Relaxed point defects in CuP15 (P21/m)

Each is one defect in a periodic cell, named by the atoms that it adds and removes. Nearby atoms may have rearranged, and its site needn't be the most stable one. Unless it was free, the lattice is the bulk crystal's, which may come from another functional.

One interstitial P atom (Cu4P61, charge +1), loosely relaxed in r2SCAN+rVV10:
65
Lattice="9.6513 -7.1118 0.1874 -9.6513 -7.1118 -0.1874 -0.1068 -7.1118 -10.1767" pbc="T T T"
P -7.431 -13.659 -8.785
P 2.146 -13.646 -8.834
P 2.171 -11.269 -8.796
P 2.212 -18.426 -8.611
P -1.048 -13.602 -8.471
P 5.507 -13.614 -8.463
P -4.2 -11.345 -8.459
P -1.038 -11.333 -8.477
P -4.2 -13.622 -8.441
P 5.51 -11.318 -8.44
P -1.066 -18.447 -8.315
P 8.608 -13.618 -8.161
P 3.693 -14.214 -7.418
P 3.715 -10.743 -7.356
P -5.951 -14.141 -7.252
P -5.952 -10.808 -7.28
P 0.679 -14.117 -7.246
P 0.682 -10.821 -7.231
P 0.679 -17.949 -7.101
P -2.719 -7.07 -7.073
P 0.681 -7.002 -7.095
P -2.61 -14.109 -7.008
P -2.614 -10.829 -7.028
P 6.917 -10.801 -6.829
P 3.422 -12.507 -6.064
Cu 0.676 -15.997 -5.923
Cu 0.711 -8.946 -5.904
P -6.288 -12.464 -5.799
P 1.02 -12.477 -5.777
P -2.646 -12.458 -5.6
P 0.988 -5.358 -5.643
P 6.816 -12.517 -5.428
P -7.031 -8.849 -4.842
P 2.632 -9.004 -4.609
P -3.425 -8.876 -4.486
P -1.108 -16.029 -4.441
P 4.802 -12.66 -4.425
P -1.083 -8.918 -4.435
Cu -0.753 -12.459 -4.285
P 6.199 -8.963 -4.27
Cu -0.925 -5.356 -4.182
P -7.128 -10.488 -3.43
P 2.585 -14.351 -3.203
P 2.532 -7.325 -3.24
P -3.791 -10.59 -3.114
P 2.563 -10.579 -3.118
P -0.746 -14.355 -3.043
P -0.736 -10.572 -3.01
P -3.725 -7.274 -2.953
P -0.792 -7.314 -2.941
P 5.849 -7.219 -2.927
P -0.792 -3.39 -2.93
P 5.923 -10.538 -2.699
P -5.559 -10.058 -1.959
P -8.69 -7.723 -1.955
P -5.552 -7.775 -1.881
P 0.972 -7.79 -1.765
P 0.976 -2.874 -1.764
P 0.949 -10.053 -1.715
P 4.09 -7.724 -1.749
P 4.096 -10.01 -1.642
P -2.311 -10.198 -1.544
P -2.271 -7.892 -1.408
P 7.343 -7.589 -1.369
P -2.268 -2.789 -1.395

One interstitial P atom (Cu4P61, charge +3), loosely relaxed in r2SCAN+rVV10:
65
Lattice="9.6513 -7.1118 0.1874 -9.6513 -7.1118 -0.1874 -0.1068 -7.1118 -10.1767" pbc="T T T"
P -7.509 -13.693 -8.878
P 2.23 -18.46 -8.666
P 2.226 -13.546 -8.666
P 2.141 -11.202 -8.689
P -4.124 -13.736 -8.487
P -4.18 -11.458 -8.532
P -1.043 -11.401 -8.48
P -1.019 -18.344 -8.429
P -1.018 -13.666 -8.431
P 8.609 -13.496 -8.293
P 5.47 -13.435 -8.346
P 5.527 -11.157 -8.298
P -5.963 -14.037 -7.34
P -5.915 -10.887 -7.328
P 0.709 -17.91 -7.17
P 0.708 -14.102 -7.168
P 3.688 -10.858 -7.151
P 0.61 -10.837 -7.157
P 0.611 -6.946 -7.158
P 3.735 -14.008 -7.144
P -2.651 -10.891 -7.069
P -2.652 -6.892 -7.071
P -2.596 -14.149 -6.957
P 7.055 -10.746 -6.767
P 4.144 -8.893 -6.056
Cu 0.489 -8.891 -6.007
Cu 0.753 -16.008 -5.886
P -6.295 -12.45 -5.78
P 0.962 -12.469 -5.7
P 0.966 -5.317 -5.699
P -2.73 -12.477 -5.584
P 3.354 -12.445 -5.595
P 6.923 -12.419 -5.395
P -6.999 -8.892 -4.757
P 2.35 -8.893 -4.673
P -3.516 -8.891 -4.493
P -1.2 -8.893 -4.464
P -0.994 -16.002 -4.371
Cu -0.833 -12.48 -4.238
P 6.354 -8.89 -4.208
Cu -0.829 -5.303 -4.237
P 2.574 -10.584 -3.263
P -7.103 -10.521 -3.33
P 2.575 -7.201 -3.266
P 2.549 -14.377 -3.139
P -3.808 -10.557 -3.026
P -0.813 -10.535 -3.036
P -3.809 -7.227 -3.024
P -0.812 -7.249 -3.038
P -0.74 -14.36 -2.914
P -0.741 -3.422 -2.917
P 5.921 -10.574 -2.829
P 5.922 -7.207 -2.827
P -5.557 -10.035 -1.85
P 0.974 -10.035 -1.874
P -8.672 -7.755 -1.863
P 0.976 -7.748 -1.877
P 4.093 -10.024 -1.781
P -5.558 -7.752 -1.847
P 4.093 -7.757 -1.781
P 0.98 -2.92 -1.678
P -2.32 -10.068 -1.504
P -2.319 -7.72 -1.506
P -2.304 -2.952 -1.44
P 7.349 -7.715 -1.249

One interstitial P atom (Cu4P61, charge -1), loosely relaxed in r2SCAN+rVV10:
65
Lattice="9.6513 -7.1118 0.1874 -9.6513 -7.1118 -0.1874 -0.1068 -7.1118 -10.1767" pbc="T T T"
P -7.325 -12.42 -10.086
P -7.321 -14.174 -8.84
P 2.33 -17.773 -8.662
P 2.291 -13.604 -8.607
P 2.295 -11.237 -8.593
P -0.941 -18.402 -8.468
P -4.148 -13.568 -8.443
P -0.964 -13.554 -8.425
P -4.15 -11.3 -8.441
P -0.966 -11.295 -8.412
P 5.51 -13.555 -8.303
P 8.71 -13.549 -8.297
P 5.51 -11.282 -8.285
P 0.717 -17.812 -7.168
P -5.829 -14.199 -7.218
P -5.833 -10.667 -7.22
P 0.705 -7.039 -7.175
P 0.727 -14.056 -7.136
P 3.782 -14.09 -7.09
P 0.726 -10.797 -7.123
P 3.78 -10.77 -7.064
P -2.548 -6.941 -7.062
P -2.561 -14.056 -7.001
P -2.571 -10.816 -6.99
P 7.104 -10.807 -6.85
Cu 0.647 -15.959 -5.87
P -6.291 -12.434 -5.912
Cu 0.642 -8.886 -5.872
P 1.066 -5.318 -5.81
P 1.049 -12.434 -5.665
P -2.645 -12.442 -5.559
P 3.442 -12.44 -5.616
P 6.977 -12.44 -5.433
P -7.124 -8.837 -4.72
P -3.54 -8.876 -4.515
P 2.529 -8.894 -4.541
P -1.153 -15.958 -4.438
P -1.159 -8.894 -4.444
P 6.118 -8.857 -4.323
Cu -0.771 -5.321 -4.312
Cu -0.767 -12.434 -4.198
P -7.203 -10.529 -3.373
P 2.449 -7.219 -3.171
P -3.863 -10.556 -3.08
P 2.435 -10.477 -3.067
P 2.435 -14.383 -3.038
P -0.828 -10.5 -2.953
P -3.909 -7.233 -3.034
P -0.852 -7.228 -3.019
P -0.85 -3.413 -3.025
P -0.825 -14.363 -2.935
P 5.745 -10.516 -2.866
P 5.789 -7.194 -2.868
P -5.634 -10.088 -1.903
P -8.81 -7.832 -1.813
P -5.625 -7.825 -1.818
P 4.023 -9.94 -1.651
P 0.85 -7.672 -1.726
P 4.014 -7.677 -1.703
P 0.854 -2.977 -1.731
P 0.842 -9.929 -1.647
P -2.422 -10.048 -1.52
P -2.404 -7.689 -1.527
P -2.407 -2.968 -1.533
P 7.233 -7.72 -1.317

One interstitial P atom (Cu4P61, charge -3), loosely relaxed in r2SCAN+rVV10:
65
Lattice="9.6513 -7.1118 0.1874 -9.6513 -7.1118 -0.1874 -0.1068 -7.1118 -10.1767" pbc="T T T"
P 2.363 -8.92 -10.071
P -7.348 -13.398 -8.916
P 2.294 -11.487 -8.746
P 2.314 -18.169 -8.517
P 2.316 -13.849 -8.52
P -4.132 -13.472 -8.527
P -0.966 -11.383 -8.486
P -0.945 -18.365 -8.444
P -0.943 -13.644 -8.442
P 5.52 -11.426 -8.351
P -4.141 -11.198 -8.437
P 5.508 -13.7 -8.261
P 8.692 -13.514 -8.305
P -5.901 -14.009 -7.386
P 0.765 -10.859 -7.268
P 0.768 -6.921 -7.264
P 3.748 -10.884 -7.218
P -5.842 -10.681 -7.159
P 0.707 -17.861 -7.07
P -2.604 -14.063 -7.067
P 0.713 -14.149 -7.071
P 3.811 -14.218 -6.975
P -2.511 -10.833 -7.016
P -2.511 -6.962 -7.033
P 7.041 -10.84 -6.882
Cu 0.73 -8.89 -6.045
Cu 0.649 -16.007 -5.785
P -6.226 -12.43 -5.82
P 1.05 -12.446 -5.715
P 1.04 -5.336 -5.71
P -2.661 -12.469 -5.6
P 3.428 -12.459 -5.647
P 6.987 -12.441 -5.425
P 2.588 -8.896 -4.672
P -3.479 -8.903 -4.628
P -1.116 -8.889 -4.613
P -7.231 -8.906 -4.471
P -1.225 -16.008 -4.443
P 6.084 -8.887 -4.391
Cu -0.776 -12.475 -4.279
Cu -0.79 -5.314 -4.279
P -3.886 -10.548 -3.233
P 2.46 -10.513 -3.241
P 2.461 -7.273 -3.248
P -3.873 -7.238 -3.217
P -0.839 -10.519 -3.134
P -0.839 -7.265 -3.128
P -0.801 -14.388 -3.032
P -7.249 -10.536 -3.043
P -0.807 -3.399 -3.04
P 2.411 -14.357 -2.896
P 5.761 -10.549 -2.94
P 5.766 -7.229 -2.936
P 0.853 -10.016 -1.842
P 4.003 -10.028 -1.768
P 0.856 -7.76 -1.841
P 4.003 -7.753 -1.772
P -2.43 -10.094 -1.71
P -5.608 -9.952 -1.652
P -5.576 -7.779 -1.718
P -2.419 -7.706 -1.691
P -2.397 -2.981 -1.616
P -8.724 -7.806 -1.517
P 7.256 -7.71 -1.427
P 0.916 -2.845 -1.289

One interstitial P atom (Cu4P61, charge +2, atomic moments summing to 0.5 μB), loosely relaxed in r2SCAN+rVV10:
65
Lattice="9.6513 -7.1118 0.1874 -9.6513 -7.1118 -0.1874 -0.1068 -7.1118 -10.1767" pbc="T T T"
P -7.424 -13.653 -8.803
P 2.165 -13.658 -8.796
P 2.174 -11.292 -8.783
P 2.226 -18.418 -8.623
P -4.193 -13.616 -8.461
P -1.044 -13.61 -8.497
P -4.193 -11.339 -8.469
P -1.038 -11.338 -8.499
P 5.51 -13.614 -8.434
P 5.511 -11.328 -8.429
P -1.047 -18.448 -8.33
P 8.607 -13.615 -8.144
P 3.711 -14.195 -7.354
P -5.942 -14.138 -7.272
P -5.943 -10.811 -7.283
P 3.718 -10.754 -7.338
P 0.668 -14.117 -7.243
P 0.669 -10.827 -7.24
P 0.696 -17.948 -7.111
P 0.696 -7.001 -7.104
P -2.605 -14.103 -7.027
P -2.605 -10.834 -7.039
P -2.718 -7.04 -7.037
P 6.934 -10.798 -6.843
P 3.36 -12.48 -6.03
Cu 0.697 -15.996 -5.926
Cu 0.714 -8.95 -5.92
P -6.267 -12.47 -5.806
P 0.97 -12.473 -5.772
P 1.022 -5.36 -5.661
P -2.649 -12.463 -5.609
P 6.909 -12.479 -5.402
P -7.02 -8.847 -4.822
P 2.635 -8.992 -4.615
P -1.097 -16.012 -4.452
P -3.446 -8.922 -4.512
P -1.085 -8.93 -4.453
Cu -0.779 -12.458 -4.266
P 4.843 -12.505 -4.334
P 6.196 -8.921 -4.314
Cu -0.847 -5.356 -4.195
P -7.124 -10.495 -3.413
P 2.557 -14.358 -3.175
P 2.53 -7.329 -3.224
P -3.802 -10.59 -3.078
P 2.552 -10.583 -3.146
P -0.759 -14.361 -3.019
P -0.756 -10.565 -3.001
P -3.769 -7.314 -2.991
P -0.783 -7.31 -2.979
P -0.786 -3.4 -2.973
P 5.846 -7.236 -2.9
P 5.882 -10.519 -2.777
P -5.575 -10.056 -1.924
P -5.573 -7.776 -1.864
P -8.709 -7.741 -1.928
P 0.96 -7.8 -1.759
P 0.96 -2.895 -1.763
P 0.941 -10.066 -1.72
P 4.078 -10.041 -1.655
P 4.079 -7.761 -1.733
P -2.318 -10.152 -1.527
P -2.283 -7.823 -1.45
P -2.281 -2.872 -1.442
P 7.336 -7.656 -1.349

One interstitial P atom (Cu4P61, charge -2, atomic moments summing to 0.5 μB), loosely relaxed in r2SCAN+rVV10:
65
Lattice="9.6513 -7.1118 0.1874 -9.6513 -7.1118 -0.1874 -0.1068 -7.1118 -10.1767" pbc="T T T"
P 2.393 -8.953 -10.04
P -7.345 -13.469 -8.874
P 2.301 -11.414 -8.688
P 2.308 -18.212 -8.572
P 2.308 -13.807 -8.57
P -0.952 -18.374 -8.455
P -4.132 -13.505 -8.51
P -0.966 -11.375 -8.47
P -4.133 -11.229 -8.451
P -0.952 -13.637 -8.448
P 5.513 -13.67 -8.279
P 8.691 -13.524 -8.297
P 5.52 -11.393 -8.332
P -5.887 -14.035 -7.342
P 3.77 -10.856 -7.161
P 0.748 -10.845 -7.228
P -5.856 -10.701 -7.214
P 0.751 -6.93 -7.232
P 0.717 -17.873 -7.112
P -2.592 -14.07 -7.051
P 0.72 -14.139 -7.107
P 3.799 -14.198 -7.027
P -2.525 -10.831 -7.015
P -2.525 -6.959 -7.037
P 7.057 -10.832 -6.87
Cu 0.722 -8.886 -6.025
Cu 0.664 -16.009 -5.818
P -6.229 -12.416 -5.827
P 1.046 -12.457 -5.711
P 1.038 -5.325 -5.71
P -2.656 -12.465 -5.594
P 3.428 -12.474 -5.647
P 6.993 -12.443 -5.422
P 2.599 -8.892 -4.676
P -3.503 -8.906 -4.613
P -1.126 -8.89 -4.603
P -7.201 -8.914 -4.526
P -1.183 -16.011 -4.431
P 6.104 -8.887 -4.381
Cu -0.769 -12.477 -4.26
Cu -0.781 -5.317 -4.267
P -3.886 -10.55 -3.206
P 2.462 -10.51 -3.247
P 2.469 -7.274 -3.247
P -3.872 -7.232 -3.204
P -7.249 -10.531 -3.079
P -0.841 -10.513 -3.117
P -0.838 -7.271 -3.115
P -0.819 -14.378 -2.992
P -0.81 -3.411 -3.015
P 2.411 -14.366 -2.947
P 5.767 -10.554 -2.941
P 5.776 -7.234 -2.922
P 0.862 -10.016 -1.835
P 4.005 -10.029 -1.771
P 0.866 -7.763 -1.834
P 4.006 -7.756 -1.764
P -2.422 -10.076 -1.679
P -5.631 -9.93 -1.678
P -5.593 -7.771 -1.749
P -2.413 -7.717 -1.67
P -8.771 -7.797 -1.622
P -2.412 -2.976 -1.599
P 7.236 -7.724 -1.385
P 0.885 -2.828 -1.368

Cu in place of one P atom (Cu5P59, charge +2), loosely relaxed in r2SCAN+rVV10:
64
Lattice="9.6513 -7.1118 0.1874 -9.6513 -7.1118 -0.1874 -0.1068 -7.1118 -10.1767" pbc="T T T"
P 2.249 -11.515 -8.819
P -0.851 -18.556 -8.554
P 2.222 -13.851 -8.628
P -7.307 -13.474 -8.614
P -1.02 -11.474 -8.569
P 5.508 -11.515 -8.568
P -7.163 -11.168 -8.376
P -1.001 -6.578 -8.444
P 5.504 -13.782 -8.323
P -1.082 -13.71 -8.297
P -4.309 -11.25 -8.252
P -4.248 -13.479 -8.133
P 3.782 -10.901 -7.389
P 0.723 -10.918 -7.344
P 7.046 -10.793 -7.153
P -5.982 -14.275 -7.079
P 0.686 -14.17 -7.081
P 3.749 -14.215 -7.098
P -2.52 -10.749 -7.097
P 0.669 -7.036 -7.141
P 0.645 -18.004 -7.033
P -2.608 -6.946 -6.969
P -2.633 -13.979 -6.736
Cu -5.782 -10.599 -6.506
Cu 0.673 -9.02 -6.023
Cu 0.556 -16.094 -5.879
P 1.081 -12.425 -5.769
P 3.469 -12.423 -5.772
P 6.873 -12.266 -5.563
P 0.762 -5.458 -5.605
P -2.591 -12.22 -5.503
P -6.63 -12.838 -5.379
P -7.135 -9.384 -4.897
P 2.625 -9.211 -4.751
P -3.477 -9.014 -4.525
P -1.134 -8.912 -4.518
P -1.178 -16.018 -4.43
P 6.167 -8.985 -4.316
Cu -0.652 -12.308 -4.238
Cu -1.042 -5.198 -4.247
P 2.596 -7.381 -3.661
P 2.596 -14.611 -3.567
P -7.2 -10.74 -3.171
P -3.836 -7.259 -3.201
P -0.927 -7.159 -3.162
P -0.775 -14.281 -3.118
P 5.927 -7.134 -3.11
P -3.797 -10.608 -2.976
P 2.503 -10.435 -2.953
P -0.741 -10.407 -2.936
P -0.878 -3.341 -2.89
P 5.772 -10.438 -2.639
P -5.632 -7.771 -2.103
P 0.935 -7.377 -2.057
P 1.034 -14.816 -2.028
P 4.083 -7.386 -1.99
P -5.579 -10.021 -1.851
P 0.898 -9.593 -1.698
P 0.883 -2.827 -1.682
P 4.042 -9.624 -1.594
P -2.389 -7.636 -1.593
P -2.332 -9.969 -1.484
P 7.307 -7.48 -1.425
P -2.373 -2.698 -1.384

Cu in place of one P atom (Cu5P59, charge -2), loosely relaxed in r2SCAN+rVV10:
64
Lattice="9.6513 -7.1118 0.1874 -9.6513 -7.1118 -0.1874 -0.1068 -7.1118 -10.1767" pbc="T T T"
P -7.371 -13.314 -8.894
P 2.241 -13.537 -8.683
P 2.257 -18.155 -8.567
P 2.299 -11.183 -8.57
P -0.984 -13.313 -8.534
P -4.203 -12.927 -8.499
P -1.058 -18.373 -8.409
P 5.501 -13.548 -8.376
P 8.673 -13.525 -8.349
P 5.51 -11.273 -8.232
P -0.977 -11.073 -8.247
P -4.139 -10.743 -8.041
P -5.883 -13.868 -7.362
P -2.668 -13.903 -7.252
P 0.744 -6.898 -7.286
P 0.675 -17.906 -7.191
P 3.744 -14.126 -7.219
P 0.661 -14.006 -7.22
P 0.802 -10.743 -7.053
P -2.573 -7.013 -7.148
P 3.777 -10.804 -7.025
Cu -6.019 -10.552 -6.779
P 7.037 -10.892 -6.735
P -2.465 -10.736 -6.697
Cu 0.598 -15.973 -6.015
Cu 0.762 -8.772 -5.913
P -6.439 -12.515 -5.679
P 1.078 -12.467 -5.687
P 3.442 -12.537 -5.66
P 0.985 -5.357 -5.734
P -2.599 -12.554 -5.555
P 6.936 -12.604 -5.415
P -7.092 -9.154 -4.982
P -3.44 -8.858 -4.594
P -1.179 -16.013 -4.523
P -1.09 -8.85 -4.486
P 2.591 -8.738 -4.511
P 6.089 -8.805 -4.334
Cu -0.804 -5.451 -4.273
Cu -0.723 -12.537 -4.241
P 2.528 -14.57 -3.366
P -7.212 -10.693 -3.433
P -3.841 -10.62 -3.269
P 2.477 -10.488 -3.242
P -0.799 -10.582 -3.104
P -0.846 -3.482 -3.111
P -0.819 -14.447 -3.013
P 5.779 -10.558 -2.987
P -3.837 -7.305 -3.017
P -0.809 -7.326 -2.902
P 2.47 -7.256 -2.926
P 5.776 -7.256 -2.738
P -8.688 -7.85 -2.06
P -5.594 -10.175 -2.04
P -5.651 -7.908 -1.987
P 0.87 -10.163 -1.768
P 0.875 -2.993 -1.831
P -2.407 -10.231 -1.662
P 4.044 -10.156 -1.735
P 0.847 -7.916 -1.582
P -2.392 -3.072 -1.611
P -2.405 -7.892 -1.479
P 4.056 -7.897 -1.54
P 7.318 -7.842 -1.303

Cu in place of one P atom (Cu5P59, charge -4), loosely relaxed in r2SCAN+rVV10:
64
Lattice="9.6513 -7.1118 0.1874 -9.6513 -7.1118 -0.1874 -0.1068 -7.1118 -10.1767" pbc="T T T"
Cu 2.034 -18.297 -9.135
P -7.461 -13.619 -9.12
P -4.173 -13.381 -8.72
P 2.294 -13.559 -8.551
P -0.953 -13.424 -8.529
P 2.246 -11.211 -8.54
P -4.094 -11.1 -8.513
P -1.135 -18.301 -8.335
P 8.651 -13.44 -8.341
P -1.007 -11.177 -8.318
P 5.447 -13.523 -8.241
P 5.461 -11.261 -8.117
P -5.996 -10.537 -7.786
P -5.946 -13.943 -7.573
P 0.671 -17.774 -7.336
P -2.649 -14.073 -7.29
P 0.769 -6.921 -7.332
P 0.666 -14.013 -7.159
P 0.702 -10.74 -7.056
P -2.545 -7.01 -7.125
P 3.734 -14.041 -6.986
P 3.697 -10.716 -6.997
P -2.635 -10.858 -6.885
P 6.996 -10.911 -6.607
P -6.256 -12.122 -6.24
Cu 0.616 -15.962 -5.966
Cu 0.715 -8.769 -5.856
P 1.064 -5.185 -5.935
P -2.735 -12.632 -5.666
P 0.963 -12.431 -5.643
P 3.348 -12.375 -5.553
P 6.998 -12.659 -5.337
P -7.116 -8.919 -4.835
P -1.157 -16.013 -4.513
P -3.495 -8.814 -4.53
P -1.119 -8.964 -4.417
Cu -0.921 -12.574 -4.27
P 2.446 -8.963 -4.287
P 6.104 -8.842 -4.302
Cu -0.659 -5.463 -4.299
P -7.183 -10.568 -3.429
P 2.498 -14.44 -3.181
P -3.855 -10.566 -3.211
P -0.74 -10.639 -3.127
P -0.789 -3.497 -3.129
P -0.838 -14.457 -2.993
P 5.785 -10.587 -3
P -0.705 -7.392 -2.875
P -3.781 -7.277 -2.943
P 2.538 -7.281 -2.927
P 2.293 -10.587 -2.801
P 5.793 -7.287 -2.707
P -5.603 -10.091 -1.996
P -8.757 -7.83 -1.942
P -5.606 -7.827 -1.877
P 0.882 -2.976 -1.809
P -2.316 -10.282 -1.692
P -2.36 -3.134 -1.662
P 4.081 -10.154 -1.622
P -2.305 -7.937 -1.465
P 4.084 -7.923 -1.504
P 1.007 -7.774 -1.412
P 7.315 -7.896 -1.287
P 1.417 -9.828 -0.89

Cu in place of one P atom (Cu5P59, charge +1, atomic moments summing to 0.6 μB), loosely relaxed in r2SCAN+rVV10:
64
Lattice="9.6513 -7.1118 0.1874 -9.6513 -7.1118 -0.1874 -0.1068 -7.1118 -10.1767" pbc="T T T"
P 2.262 -11.516 -8.8
P -0.923 -18.579 -8.569
P 2.229 -13.854 -8.618
P -7.347 -13.524 -8.644
P 5.492 -11.538 -8.557
P -0.985 -11.455 -8.528
P -7.248 -11.234 -8.405
P -1.02 -6.609 -8.439
P 5.5 -13.805 -8.312
P -1.067 -13.702 -8.321
P -4.228 -13.337 -8.182
P -4.253 -11.092 -8.116
P 3.784 -10.92 -7.367
P 0.754 -10.933 -7.321
P 7.019 -10.826 -7.151
P 0.6 -18.027 -7.098
P -5.941 -14.203 -7.113
P 0.684 -14.183 -7.084
P 3.747 -14.232 -7.088
P 0.659 -7.058 -7.139
P -2.418 -10.725 -7.032
P -2.617 -6.965 -6.955
P -2.639 -13.953 -6.787
Cu -5.903 -10.619 -6.545
Cu 0.686 -9.029 -6.009
Cu 0.567 -16.122 -5.896
P 1.095 -12.453 -5.755
P 3.476 -12.45 -5.755
P 0.748 -5.451 -5.633
P -6.629 -12.733 -5.475
P 6.86 -12.29 -5.548
P -2.528 -12.239 -5.494
P -7.124 -9.362 -4.878
P 2.632 -9.17 -4.744
P -3.464 -9.021 -4.548
P -1.124 -8.907 -4.512
P -1.168 -16.018 -4.439
P 6.172 -8.971 -4.329
Cu -0.619 -12.327 -4.226
Cu -1.037 -5.212 -4.243
P 2.578 -7.332 -3.662
P 2.574 -14.61 -3.53
P -7.201 -10.729 -3.167
P -3.833 -7.276 -3.209
P -0.766 -14.291 -3.104
P -0.918 -7.166 -3.146
P 5.924 -7.128 -3.116
P -3.801 -10.612 -2.992
P 2.511 -10.423 -2.965
P -0.736 -10.415 -2.942
P -0.879 -3.345 -2.897
P 5.77 -10.426 -2.654
P -5.624 -7.773 -2.094
P 1.02 -14.834 -1.983
P 0.942 -7.394 -2.038
P 4.075 -7.375 -2.002
P -5.573 -10.023 -1.849
P 0.903 -9.61 -1.698
P 0.874 -2.846 -1.668
P 4.043 -9.613 -1.603
P -2.394 -7.65 -1.593
P -2.335 -9.983 -1.495
P 7.299 -7.492 -1.433
P -2.374 -2.712 -1.392

Cu in place of one P atom (Cu5P59, charge -1, atomic moments summing to 0.6 μB), loosely relaxed in r2SCAN+rVV10:
64
Lattice="9.6513 -7.1118 0.1874 -9.6513 -7.1118 -0.1874 -0.1068 -7.1118 -10.1767" pbc="T T T"
P -7.377 -13.409 -8.813
P 2.233 -13.65 -8.659
P 2.284 -11.293 -8.645
P -1.032 -18.465 -8.473
P -1.008 -13.407 -8.491
P 2.287 -18.23 -8.418
P -4.212 -12.998 -8.438
P 5.493 -13.673 -8.342
P 8.648 -13.621 -8.303
P 5.495 -11.392 -8.347
P -0.967 -11.153 -8.323
P -4.133 -10.782 -8.101
P -5.883 -13.926 -7.288
P 3.73 -14.172 -7.163
P 0.652 -14.062 -7.184
P 0.711 -6.954 -7.219
P 0.602 -17.957 -7.142
P -2.673 -13.907 -7.145
P 3.782 -10.853 -7.14
P 0.799 -10.799 -7.126
P -2.596 -7.012 -7.055
P 7.016 -10.881 -6.877
P -2.44 -10.71 -6.782
Cu -5.967 -10.506 -6.783
Cu 0.571 -16.015 -5.975
Cu 0.752 -8.851 -5.935
P 1.075 -12.47 -5.702
P 3.444 -12.516 -5.679
P -6.486 -12.448 -5.719
P 0.897 -5.388 -5.692
P -2.586 -12.46 -5.536
P 6.906 -12.498 -5.436
P -7.106 -9.195 -4.964
P -3.422 -8.913 -4.592
P 2.608 -8.868 -4.576
P -1.18 -16.009 -4.493
P -1.081 -8.871 -4.485
P 6.121 -8.858 -4.334
Cu -0.7 -12.481 -4.229
Cu -0.877 -5.373 -4.235
P 2.545 -14.571 -3.418
P -7.213 -10.695 -3.376
P -3.819 -10.626 -3.199
P 2.489 -7.243 -3.151
P 2.505 -10.497 -3.145
P -3.826 -7.301 -3.082
P -0.8 -14.399 -3.033
P -0.771 -10.542 -3.045
P -0.83 -7.279 -2.962
P -0.854 -3.428 -3.034
P 5.782 -10.52 -2.871
P 5.819 -7.207 -2.855
P -8.663 -7.798 -2.088
P -5.585 -10.138 -2.006
P -5.635 -7.871 -2.028
P 0.887 -2.939 -1.784
P 0.893 -10.024 -1.724
P 4.048 -9.997 -1.666
P 0.893 -7.768 -1.706
P 4.052 -7.722 -1.678
P -2.385 -10.172 -1.61
P -2.4 -7.83 -1.514
P -2.383 -2.958 -1.529
P 7.309 -7.72 -1.335

Cu in place of one P atom (Cu5P59, charge -3, atomic moments summing to 0.5 μB), loosely relaxed in r2SCAN+rVV10:
64
Lattice="9.6513 -7.1118 0.1874 -9.6513 -7.1118 -0.1874 -0.1068 -7.1118 -10.1767" pbc="T T T"
Cu 1.978 -18.352 -9.293
P -7.466 -13.679 -9.128
P -4.166 -13.414 -8.661
P 2.274 -13.517 -8.566
P -0.973 -13.412 -8.485
P 2.247 -11.172 -8.518
P -4.078 -11.133 -8.547
P 8.643 -13.429 -8.356
P -1.153 -18.29 -8.35
P 5.446 -13.49 -8.256
P -1.02 -11.16 -8.292
P 5.456 -11.228 -8.092
P -6.036 -10.527 -7.965
P -5.971 -13.925 -7.54
P 0.677 -17.752 -7.404
P 0.754 -6.914 -7.338
P -2.642 -14.058 -7.208
P 0.67 -13.997 -7.154
P -2.551 -7.003 -7.142
P 3.728 -14.042 -7.028
P 0.698 -10.726 -7.034
P 3.694 -10.711 -6.957
P -2.666 -10.83 -6.878
P 7.006 -10.898 -6.593
P -6.281 -12.033 -6.334
Cu 0.638 -15.963 -5.982
P 1.067 -5.149 -5.981
Cu 0.709 -8.76 -5.854
P -2.729 -12.58 -5.611
P 0.986 -12.423 -5.634
P 3.357 -12.404 -5.555
P 7.014 -12.662 -5.342
P -7.107 -8.92 -4.827
P -1.146 -16.009 -4.512
P -3.468 -8.809 -4.496
P -1.076 -8.968 -4.36
P 2.491 -8.912 -4.325
P 6.113 -8.855 -4.292
Cu -0.646 -5.444 -4.31
Cu -0.867 -12.531 -4.235
P -7.161 -10.572 -3.419
P 2.495 -14.436 -3.174
P -3.839 -10.552 -3.168
P -0.765 -3.492 -3.127
P -0.828 -14.455 -2.976
P -0.751 -10.626 -2.978
P 5.828 -10.614 -2.981
P 2.446 -10.609 -2.948
P -3.798 -7.247 -2.946
P -0.71 -7.367 -2.848
P 2.518 -7.331 -2.84
P 5.791 -7.317 -2.676
P -5.597 -10.077 -1.969
P -8.748 -7.832 -1.927
P -5.609 -7.812 -1.866
P 0.899 -2.979 -1.8
P -2.377 -10.214 -1.59
P 4.138 -10.229 -1.631
P -2.318 -3.146 -1.638
P 4.104 -7.971 -1.463
P -2.334 -7.863 -1.442
P 0.935 -7.9 -1.422
P 7.334 -7.908 -1.264
P 1.165 -10.118 -1.195
